Relaxed structures from a DFT study of Ni on Si's site in NiSi (Pnma)

They can include metastable forms and reference structures, such as a clean host or a free molecule. Learned potentials proposed many of the starting structures, and made any amorphous part.

A periodic cell (Ni49Si47), relaxed in PBEsol:
96
Lattice="0 0 -11.022 0 -10.0772 -5.511 -10.1986 0 -5.511" pbc="T T T"
Ni -10.149 -9.249 -21.013
Si -9.285 -9.244 -18.814
Si -9.301 -5.872 -18.813
Ni -7.706 -7.549 -18.252
Ni -5.153 -7.568 -17.56
Si -6.777 -9.204 -16.985
Si -6.738 -5.869 -17.005
Si -3.458 -7.553 -16.062
Si -8.563 -4.179 -16.063
Si -8.563 -0.86 -16.063
Si -8.562 -7.535 -16.034
Ni -10.149 -9.24 -15.509
Ni -5.058 -9.194 -15.472
Ni -10.149 -5.868 -15.502
Ni -5.053 -5.864 -15.495
Ni -10.192 -2.52 -15.537
Ni -7.61 -9.235 -14.805
Ni -2.504 -9.235 -14.814
Ni -2.503 -5.881 -14.828
Ni -7.581 -5.833 -14.807
Ni -7.588 -2.52 -14.819
Si -0.904 -7.561 -14.261
Si -6.026 -7.533 -14.247
Si -5.889 -4.1 -14.171
Si -5.889 -0.94 -14.171
Si -9.301 -9.244 -13.302
Si -4.19 -9.222 -13.302
Si -9.285 -5.873 -13.303
Si -4.189 -5.866 -13.304
Si -9.283 -2.52 -13.327
Ni -4.347 -2.52 -13.254
Ni -2.595 -7.552 -12.752
Ni -2.588 -4.26 -12.758
Ni -7.7 -4.206 -12.755
Ni -7.7 -0.833 -12.756
Ni -2.588 -0.779 -12.758
Ni -7.706 -7.568 -12.741
Ni -0.046 -7.558 -12.055
Ni -0.042 -4.188 -12.064
Ni -5.153 -7.549 -12.049
Ni -5.221 -4.335 -11.956
Ni -5.221 -0.705 -11.956
Si -6.664 -2.52 -11.576
Si -1.712 -2.52 -11.589
Si -6.738 -9.248 -11.494
Si -1.637 -9.242 -11.509
Si -6.777 -5.912 -11.474
Si -1.63 -5.877 -11.501
Si -3.458 -7.563 -10.551
Si -8.55 -4.188 -10.561
Si -3.465 -4.208 -10.588
Si -8.55 -0.851 -10.561
Si -3.465 -0.832 -10.588
Si -8.562 -7.582 -10.523
Ni -5.053 -9.253 -9.984
Ni -10.149 -5.877 -9.998
Ni -5.058 -5.923 -9.961
Ni -10.135 -2.52 -10.001
Ni -5.046 -2.52 -10.003
Ni -7.581 -9.284 -9.296
Ni -2.503 -9.236 -9.317
Ni -7.61 -5.881 -9.294
Ni -2.504 -5.882 -9.303
Ni -7.586 -2.52 -9.316
Ni -2.518 -2.52 -9.329
Si -6.005 -4.205 -8.764
Si -0.921 -4.188 -8.756
Si -0.921 -0.852 -8.756
Si -6.005 -0.835 -8.764
Si -6.026 -7.583 -8.736
Si -0.904 -7.556 -8.75
Si -4.189 -9.251 -7.793
Si -4.19 -5.894 -7.791
Si -9.275 -2.52 -7.804
Si -4.187 -2.52 -7.797
Ni -2.595 -7.565 -7.241
Ni -7.694 -4.205 -7.25
Ni -2.6 -4.2 -7.242
Ni -7.694 -0.834 -7.25
Ni -2.6 -0.839 -7.242
Ni -5.142 -4.215 -6.564
Ni -0.051 -4.188 -6.554
Ni -0.051 -0.851 -6.554
Ni -5.142 -0.825 -6.564
Ni -0.046 -7.558 -6.544
Si -1.63 -9.239 -5.99
Si -1.637 -5.874 -5.998
Si -6.745 -2.52 -6.017
Si -1.648 -2.52 -5.978
Si -3.474 -4.178 -5.015
Si -3.474 -0.862 -5.015
Ni -5.067 -2.52 -4.576
Ni -2.486 -2.52 -3.8
Si -0.916 -4.191 -3.243
Si -0.916 -0.849 -3.243
Ni -0.042 -0.852 -1.042
